Relaxed structures: amorphous Sb26Si18Te42Se14

A learned potential made each cell by melting and quenching, and DFT then relaxed it at 0 K.

A cell of the glass, with its volume free (26 Sb, 14 Se, 18 Si and 42 Te atoms), relaxed in r2SCAN+rVV10:
100
Lattice="15.0822 0 0 0 15.0822 0 0 0 15.0822" pbc="T T T"
Si 12.239 1.973 0.53
Te 4.036 13.123 0.755
Te 0.127 9.884 0.857
Sb 12.415 12.662 0.93
Se 10.8 3.743 0.988
Te 8.697 12.26 1.215
Si 4.241 1.912 1.322
Te 10.891 15.037 1.257
Si 5.607 15.069 1.27
Se 14.662 13.65 1.859
Sb 14.204 7.46 2.018
Sb 3.591 8.72 2.005
Sb 5.431 10.974 1.964
Se 13.761 2.473 2.188
Te 1.512 5.938 2.156
Te 2.063 1.152 2.418
Si 7.903 8.502 2.407
Te 5.563 3.513 2.746
Si 0.285 11.641 2.689
Si 11.903 3.506 3.038
Te 5.824 7.197 3.009
Te 9.834 7.057 3.264
Te 11.587 11.359 3.428
Sb 7.901 10.893 3.538
Te 6.472 14.686 3.653
Te 2.455 11.849 3.946
Te 10.205 2.136 4.425
Si 13.875 11.177 4.389
Si 5.299 1.677 4.463
Te 12.697 5.293 4.572
Si 2.978 1.481 4.746
Sb 8.237 5.701 5.157
Te 14.583 8.872 5.166
Te 14.236 1.38 5.426
Sb 11.783 15.074 5.545
Te 2.096 3.669 5.684
Te 3.289 7.928 5.727
Sb 4.707 4.698 5.849
Sb 1.722 10.287 6.248
Se 6.046 2.478 6.43
Te 5.339 11.236 6.41
Te 7.901 8.117 6.52
Te 2.798 14.765 6.533
Te 14.157 12.484 6.614
Sb 10.567 4.506 6.656
Si 0.31 14.754 6.841
Sb 5.261 8.588 7.632
Te 9.2 11.799 7.888
Se 10.972 0.68 7.965
Si 6.734 12.237 8.25
Sb 12.349 2.802 8.392
Te 0.522 5.662 8.515
Te 11.202 6.676 8.492
Se 6.204 14.441 8.542
Te 8.352 3.9 8.63
Te 4.917 5.386 8.608
Se 14.779 0.259 8.98
Te 14.291 9.197 9.164
Sb 8.527 6.567 9.47
Te 1.99 12.181 9.576
Se 12.431 12.366 9.607
Si 2.686 5.925 9.761
Sb 10.058 13.286 10.172
Se 3.117 0.76 10.411
Si 1.314 14.458 10.355
Te 6.287 11.171 10.513
Te 3.157 8.248 10.584
Si 12.593 10.317 10.561
Sb 10.801 3.749 10.707
Sb 14.226 6.848 10.712
Se 10.637 9.123 10.851
Sb 6.781 13.954 11.059
Se 2.588 4.339 11.435
Se 6.205 2.858 11.586
Te 13.548 3.538 11.88
Sb 5.839 5.418 11.909
Sb 3.403 11.887 11.966
Te 9.918 1.496 12.254
Te 8.642 5.892 12.336
Sb 4.247 14.648 12.409
Si 0.301 14.323 12.501
Sb 1.145 7.927 12.578
Te 12.839 14.479 12.603
Se 13.218 10.505 12.765
Te 9.608 12.213 12.835
Si 10.972 10.1 12.91
Si 2.303 5.684 13.297
Si 13.4 1.675 13.547
Sb 7.774 2.766 13.645
Te 1.151 12.285 13.645
Te 0.799 1.26 13.945
Se 4.012 2.789 14.369
Te 4.29 8.64 14.367
Te 7.379 0.044 14.544
Te 13.623 6.396 14.483
Sb 6.806 10.833 14.548
Sb 4.601 5.55 14.595
Sb 0.604 4.507 14.91
Sb 7.958 8.233 14.913
Te 10.737 8.8 15.008

A cell of the glass, with its volume free (26 Sb, 14 Se, 18 Si and 42 Te atoms), relaxed in r2SCAN+rVV10:
100
Lattice="15.0174 0 0 0 15.0174 0 0 0 15.0174" pbc="T T T"
Si 6.368 2.478 0.002
Si 3.763 5.021 0.026
Si 3.207 12.265 0.013
Te 13.193 8.821 0.178
Te 1.891 1.828 0.282
Te 6.162 4.87 0.772
Te 5.496 11.762 0.845
Sb 0.464 6.85 1.063
Te 9.08 7.272 1.354
Se 5.745 0.884 1.52
Si 1.201 10.875 1.773
Te 1.678 13.378 1.752
Se 2.591 5.285 1.902
Si 7.983 1.155 1.98
Se 13.616 5.272 2.076
Si 13.993 10.077 2.166
Te 9.078 13.959 2.333
Te 12.318 11.903 2.696
Sb 10.182 4.993 2.776
Sb 12.658 1.653 3.212
Se 2.726 9.898 3.17
Si 8.239 8.02 3.611
Te 0.402 1.611 3.657
Te 8.308 2.905 3.773
Se 8.503 10.261 3.938
Te 5.759 7.633 4.039
Te 14.338 8.424 4.114
Se 3.769 2.418 4.309
Sb 11.075 10.115 4.553
Te 4.4 13.632 4.679
Si 1.25 9.963 4.906
Te 9.766 6.565 5.055
Sb 11.628 14.678 5.069
Te 12.237 3.615 5.23
Se 0.248 11.948 5.356
Sb 6.178 5.298 5.632
Te 1.659 5.562 5.63
Si 4.226 0.801 5.889
Si 3.792 4.179 5.853
Te 7.953 14.444 6.154
Sb 10.242 1.896 6.399
Sb 14.981 2.064 6.38
Te 10.933 11.861 6.71
Sb 5.969 12.428 6.756
Te 2.703 9.556 6.913
Sb 6.337 1.939 6.998
Te 13.7 14.644 6.977
Sb 1.963 12.289 7.407
Te 2.31 0.779 7.632
Te 13.315 6.205 7.568
Sb 5.337 7.015 7.809
Te 7.786 8.37 7.972
Sb 14.042 9.471 8.01
Sb 0.835 4.818 8.22
Sb 3.825 3.233 8.317
Te 11.223 9.567 8.341
Te 9.484 4.806 8.446
Sb 8.756 14.192 8.92
Te 4.901 13.489 9.042
Sb 11.027 1.019 9.118
Sb 14.614 12.066 9.212
Si 11.706 5.565 9.44
Te 2.17 7.027 9.517
Sb 6.89 1.247 9.719
Si 9.188 2.698 9.859
Te 5.775 5.203 10.023
Si 7.092 9.031 10.315
Te 4.65 9.396 10.344
Sb 14.243 7.97 10.519
Se 8.298 10.969 10.481
Te 11.445 12.575 10.616
Te 12.972 3.778 10.709
Te 11.32 7.611 10.874
Te 15.013 0.386 11.053
Si 3.51 5.612 11.123
Te 2.173 3.497 11.539
Te 0.086 10.541 11.573
Sb 12.355 14.84 11.934
Se 9.223 3.414 12.075
Te 7.916 7.514 12.259
Si 7.625 11.571 12.581
Si 11.389 3.767 12.691
Sb 12.232 10.78 12.74
Te 3.132 13.432 12.769
Te 7.425 14.067 12.755
Se 5.313 2.21 13.019
Sb 5.243 10.642 13.095
Te 3.515 6.998 13.333
Si 3.319 3.105 13.739
Sb 0.82 14.696 13.72
Se 0.084 5.492 13.84
Se 11.343 5.65 14.003
Sb 6.108 8.169 14.246
Te 13.025 13.037 14.224
Te 12.625 2.304 14.383
Te 9.404 10.986 14.35
Sb 9.699 13.825 14.503
Se 1.935 10.324 14.702
Si 13.258 4.723 14.916
Se 8.651 2.096 14.999

A cell of the glass, with its volume free (26 Sb, 14 Se, 18 Si and 42 Te atoms), relaxed in r2SCAN+rVV10:
100
Lattice="15.0822 0 0 0 15.0822 0 0 0 15.0822" pbc="T T T"
Te 6.582 13.217 0.144
Te 13.266 6.832 0.252
Sb 8.005 1.633 0.501
Si 7.876 9.436 0.569
Sb 1.249 3.543 0.775
Te 4.148 3.461 0.88
Te 5.432 9.628 1.022
Te 1.113 9.814 1.085
Se 9.267 11.199 1.143
Te 9.841 3.479 1.329
Te 8.646 7.464 1.894
Si 14.863 7.851 1.95
Si 1.804 0.089 2.241
Sb 4.414 0.297 2.392
Te 1.656 6.177 2.4
Te 12.524 0.078 2.598
Se 13.182 3.947 2.646
Sb 6.06 6.552 2.552
Se 0.874 13.179 2.816
Te 1.146 2.046 3.739
Si 13.656 1.986 3.785
Se 13.954 8.778 3.803
Te 4.64 12.895 3.758
Te 8.634 0.33 3.93
Te 7.485 4.448 3.942
Sb 11.757 7.452 4.292
Se 10.893 12.119 4.322
Sb 5.26 8.65 4.408
Si 10.93 14.395 4.432
Si 12.93 5.152 4.592
Si 2.278 12.876 4.603
Sb 8.319 11.84 4.803
Sb 2.922 7.387 5.502
Te 3.671 4.687 5.634
Se 15.005 5.249 5.586
Se 1.935 10.843 5.581
Te 11.154 3.865 5.901
Si 12.848 1.993 6.036
Si 6.159 4.724 6.043
Te 5.208 0.839 6.198
Si 7.681 0.278 6.302
Te 8.919 9.476 6.275
Se 1.587 14.232 6.334
Si 6.61 8.505 6.571
Te 11.728 14.971 6.748
Te 12.332 7.848 7.047
Si 1.167 12.172 7.323
Te 8.293 13.126 7.296
Si 6.278 2.817 7.383
Te 13.842 11.412 7.484
Se 14.457 2.225 7.63
Se 8.411 1.964 7.675
Si 14.488 4.535 7.717
Te 7.175 6.309 7.722
Sb 4.954 12.244 8.045
Te 3.077 8.356 8.209
Si 5.27 9.62 8.16
Sb 12.144 5.483 8.556
Te 1.453 4.869 9.12
Sb 3.532 1.106 9.459
Te 5.031 3.541 9.473
Te 2.506 12.033 9.458
Si 13.465 12.089 9.874
Se 10.256 9.888 10.038
Te 14.111 14.543 10.106
Te 13.51 7.288 10.345
Te 6.524 9.066 10.325
Te 10.871 2.442 10.545
Se 10.181 13.585 10.627
Sb 6.004 12.33 10.735
Te 5.749 0.089 10.845
Te 9.278 6.079 10.89
Si 11.393 11.69 10.906
Sb 4.526 7.199 11.091
Sb 0.168 3.161 11.153
Te 14.98 10.704 11.36
Se 2.153 1.508 11.672
Sb 11.117 8.014 11.691
Sb 11.975 0.331 12.147
Te 2.977 9.217 12.343
Sb 11.715 4.326 12.436
Sb 0.522 13.277 12.43
Te 7.653 2.789 12.918
Sb 8.324 13.519 12.874
Te 1.529 4.853 13.05
Sb 4.902 3.803 13.169
Sb 12.058 10.912 13.336
Sb 0.234 7.343 13.438
Se 8.378 9.435 13.393
Sb 5.119 11.057 13.381
Te 5.827 6.424 13.519
Te 13.313 2.382 13.843
Sb 9.259 4.964 13.886
Si 9.538 11.393 13.939
Te 13.421 13.232 14.286
Te 2.849 12.384 14.482
Sb 4.33 14.822 14.599
Te 10.06 15.001 14.613
Te 1.037 0.635 15.004
Sb 2.692 7.727 15.047

A cell of the glass, with its volume free (26 Sb, 14 Se, 18 Si and 42 Te atoms), relaxed in r2SCAN+rVV10:
100
Lattice="14.999 0 0 0 14.999 0 0 0 14.999" pbc="T T T"
Te 12.927 13.844 0.053
Te 12.653 2.459 0.395
Si 4.147 7.931 0.505
Te 8.429 2.64 0.667
Si 13.331 4.841 0.724
Sb 13.396 10.498 1.145
Te 4.779 0.344 1.181
Sb 4.142 3.086 1.206
Te 11.342 6.353 1.155
Te 3.319 11.392 1.388
Sb 6.331 11.603 1.653
Sb 10.593 9.554 1.851
Sb 0.253 2.109 2.077
Te 6.61 4.194 2.127
Te 14.947 8.269 2.146
Te 9.471 12.215 2.108
Se 14.816 4.706 2.484
Sb 6.85 8.984 2.833
Sb 3.964 8.667 3.029
Sb 12.45 14.195 3.08
Te 8.105 0.324 3.295
Te 11.062 2.872 3.3
Te 13.916 11.828 3.572
Se 1.98 13.745 3.596
Se 4.347 5.977 3.652
Sb 11.504 5.65 3.845
Sb 4.065 0.29 3.919
Te 2.731 2.754 3.893
Se 8.956 6.265 4.236
Se 11.21 9.335 4.38
Sb 14 1.245 4.58
Sb 8.24 13.279 5.206
Sb 7.326 2.193 5.268
Si 9.433 8.204 5.316
Si 0.907 14.626 5.431
Te 7.324 9.501 5.664
Te 3.971 11.633 5.767
Te 10.016 3.002 5.942
Si 3.959 5.98 5.872
Te 11.04 13.607 5.877
Te 2.687 8.112 6.371
Te 14.078 8.939 6.746
Se 13.437 4.935 6.781
Se 2.451 4.497 6.86
Te 14.728 12.89 6.931
Te 2.694 0.641 7.012
Te 7.196 0.1 7.199
Te 6.093 5.65 7.163
Se 10.299 7.485 7.343
Si 3.557 13.301 7.604
Sb 10.483 0.593 7.868
Si 14.427 6.714 7.919
Si 1.762 6.39 7.976
Se 13.114 1.221 8.06
Sb 4.62 10.282 8.203
Sb 9.381 11.51 8.233
Si 13.19 3.443 8.536
Si 1.597 12.58 8.581
Sb 9.153 4.857 8.805
Si 10.718 9.25 8.787
Si 13.036 9.264 9.029
Se 5.188 12.764 9.102
Se 10.766 13.34 9.538
Te 2.043 10.336 9.558
Sb 4.903 4.914 9.694
Se 7.704 2.905 9.94
Te 0.264 3.643 9.95
Se 13.669 7.285 10.015
Te 11.529 4.299 10.199
Te 2.711 6.69 10.266
Te 3.849 0.985 10.364
Te 7.837 10.417 10.378
Te 13.746 11.264 10.392
Sb 1.459 14.51 10.445
Si 9.609 8.585 10.747
Si 8.589 6.422 10.856
Te 6.178 7.076 10.945
Sb 8.548 14.274 11.171
Sb 14.549 1.48 11.559
Si 8.629 2.87 12.035
Te 10.49 1.089 12.144
Te 4.909 10.763 12.626
Te 11.074 8.637 12.798
Sb 12.175 11.248 12.794
Te 1.652 13.287 12.885
Te 9.243 5.144 12.977
Sb 9.439 12.27 13.002
Sb 3.497 0.625 13.167
Te 1.406 2.582 13.324
Te 5.069 3.368 13.271
Te 1.11 9.437 13.294
Se 6.86 14.76 13.38
Si 7.137 2.005 13.58
Te 14.132 5.891 13.564
Sb 7.128 10.136 14.232
Si 3.369 9.863 14.393
Si 0.645 7.485 14.828
Te 2.685 6.005 14.87
Te 6.517 7.4 14.918
Sb 10.147 14.255 14.974

A cell of the glass, with its volume free (26 Sb, 14 Se, 18 Si and 42 Te atoms), relaxed in r2SCAN+rVV10:
100
Lattice="15.012 0 0 0 15.012 0 0 0 15.012" pbc="T T T"
Te 12.764 2.175 0.048
Si 1.884 8.446 0.008
Si 4.022 11.288 0.231
Te 12.995 11.478 0.34
Te 2.494 4.542 0.614
Te 7.943 10.665 0.995
Te 9.026 13.254 1.068
Se 2.585 0.2 1.217
Se 2.067 10.42 1.209
Si 2.925 6.951 1.456
Te 5.349 7.694 1.451
Te 9.224 6.236 1.725
Sb 11.635 0.244 1.799
Se 5.107 12.297 1.942
Te 8.821 2.071 2.133
Sb 13.288 4.156 2.116
Sb 13.671 13.286 2.5
Si 3.887 14.11 2.739
Sb 11.067 9.927 2.796
Sb 13.592 8.313 2.854
Si 8.237 4.319 3.093
Se 5.879 0.154 3.199
Te 5.696 4.243 3.171
Te 0.511 2.96 3.282
Se 2.016 6.557 3.533
Sb 9.252 13.64 3.889
Si 10.224 6.551 4.073
Te 11.717 1.625 4.273
Sb 11.75 12.218 4.419
Si 5.656 2.05 4.476
Te 2.288 13.528 4.55
Sb 14.365 0.742 4.63
Te 12.691 6.318 4.616
Te 0.038 9.897 4.719
Te 7.537 11.584 4.768
Te 9.505 8.797 4.86
Si 2.066 8.389 4.955
Te 4.328 9.565 4.984
Se 9.16 4.827 5.154
Se 3.641 2.208 5.543
Te 7.735 1.782 5.922
Sb 6.276 13.365 6.545
Se 5.562 5.996 6.576
Sb 3.608 12.291 6.898
Se 2.123 7.36 7.025
Si 4.369 7.927 6.958
Sb 13.82 12.432 7.328
Te 0.178 0.915 7.432
Te 11.823 10.428 7.545
Sb 13.943 8.579 7.617
Te 9.713 13.197 7.603
Si 4.285 1.879 7.706
Te 14.172 4.739 7.651
Te 11.142 2.022 7.896
Se 10.687 6.714 7.995
Si 6.581 1.808 8.173
Te 7.794 9.127 8.22
Te 0.752 10.592 8.318
Si 13.54 2.482 8.538
Si 5.254 5.186 8.703
Si 5.398 8.86 8.839
Te 3.599 14.671 8.868
Sb 7.215 12.15 8.993
Te 3.231 3.684 9.086
Si 12.38 5.696 9.136
Te 7.367 3.936 9.336
Sb 10.832 14.729 9.638
Te 4.389 10.942 9.745
Sb 13.566 13.777 9.843
Sb 10.517 8.423 10.032
Sb 6.271 14.912 9.955
Te 4.779 6.959 10.403
Te 13.372 7.652 10.443
Sb 11.262 3.844 10.658
Se 13.482 2.451 10.834
Sb 12.59 11.491 11.316
Te 1.238 5.304 11.693
Te 0.241 10.81 12.004
Sb 9.55 6.766 12.312
Te 9.078 12.492 12.363
Te 6.783 9.129 12.629
Te 2.598 1.68 12.725
Sb 6.684 2.238 12.673
Sb 3.539 4.425 12.803
Te 9.4 1.402 12.922
Se 11.695 5.283 12.905
Te 14.544 14.818 13.114
Se 3.26 8.522 13.205
Te 3.6 12.844 13.224
Sb 11.984 13.371 13.429
Si 8.747 10.4 13.634
Te 10.809 8.891 13.674
Te 7.131 4.614 14.113
Sb 0.602 12.541 14.214
Si 3.88 0.201 14.309
Te 14.589 7.816 14.343
Sb 14.863 4.961 14.504
Si 5.053 9.283 14.477
Se 6.063 0.572 14.652
Sb 9.837 3.505 14.786

A cell of the glass, with its volume free (26 Sb, 14 Se, 18 Si and 42 Te atoms), relaxed in r2SCAN+rVV10:
100
Lattice="15.0529 0 0 0 15.0529 0 0 0 15.0529" pbc="T T T"
Sb 9.687 4.499 0.218
Te 11.848 13.554 0.311
Sb 14.803 10.76 0.423
Se 4.757 14.939 0.397
Si 12.646 0.926 0.46
Se 4.567 5.307 0.581
Te 1.844 12.698 0.921
Se 14.878 1.018 0.981
Te 12.668 5.704 1.135
Si 5.776 3.555 1.447
Si 0.058 6.659 1.408
Te 7.503 12.522 1.718
Sb 9.625 14.732 1.805
Te 11.364 2.049 2.247
Te 10.977 10.109 2.278
Te 7.865 4.639 2.374
Te 0.463 8.953 2.511
Te 1.518 5.088 2.832
Sb 12.864 12.136 3.106
Se 4.521 2.915 3.327
Se 4.575 14.168 3.673
Se 8.642 7.973 3.764
Te 5.186 9.829 3.788
Sb 14.279 3.88 3.972
Sb 12.49 8.034 4.055
Te 8.033 1.025 4.232
Si 5.491 1.102 4.329
Sb 9.203 11.12 4.289
Te 10.798 13.522 4.422
Te 0.155 14.355 4.507
Te 10.925 4.592 4.828
Si 6.66 8.104 4.863
Se 5.534 6.102 4.956
Sb 8.356 3.664 5.371
Se 1.96 11.054 5.376
Te 13.187 10.356 5.655
Se 12.18 1.342 5.877
Sb 10.237 7.665 5.864
Si 4.168 13.869 5.911
Te 14.135 6.39 5.982
Si 4.027 10.255 6.007
Si 14.383 0.848 6.319
Te 0.709 2.955 6.275
Sb 10.562 10.42 6.733
Sb 1.752 13.311 6.681
Te 4.831 1.108 6.803
Si 5.172 12.079 7.031
Si 5.341 6.882 7.103
Se 7.018 8.488 7.105
Se 7.439 12.168 7.069
Te 3.195 8.212 7.31
Sb 12.473 4.602 7.505
Sb 7.868 14.89 7.633
Si 11.298 1.152 7.989
Te 9.266 2.668 8.157
Te 10.476 13.871 8.358
Sb 14.439 8.052 8.519
Si 14.41 0.126 8.591
Te 5.745 4.886 8.555
Sb 10.402 6.192 8.79
Te 13.964 12.712 9.133
Te 4.049 12.656 9.181
Te 1.643 0.779 9.467
Se 12.919 1.591 9.577
Te 11.911 8.486 9.591
Te 14.709 5.406 9.655
Sb 4.838 9.547 10.311
Sb 7.89 0.094 10.556
Sb 7.723 12.253 10.635
Si 5.876 6.102 10.794
Te 7.367 8.143 10.758
Sb 1.07 12.77 11.026
Se 5.332 0.702 11.055
Te 10.809 4.702 11.221
Te 3.635 7.145 11.258
Te 1.071 9.857 11.489
Te 10.427 12.136 11.488
Sb 0.829 1.896 11.935
Sb 13.096 6.153 11.922
Te 3.112 3.723 11.996
Te 6.996 4.412 12.383
Si 5.378 2.462 12.49
Sb 4.047 11.336 12.51
Sb 10.004 8.121 12.8
Te 14.099 13.616 12.851
Te 12.113 2.118 13.343
Te 6.733 11.986 13.303
Se 2.351 0.349 13.356
Te 12.487 9.272 13.803
Sb 10.102 10.765 13.935
Sb 13.892 4.196 13.992
Si 1.46 9.363 13.986
Te 1.126 6.833 14.121
Te 8.319 0.832 14.316
Si 0.672 14.442 14.623
Te 3.872 9.574 14.679
Si 5.176 2.044 14.813
Sb 2.856 3.463 14.97
Te 8.691 7.167 15.016
Si 6.803 14.037 14.952
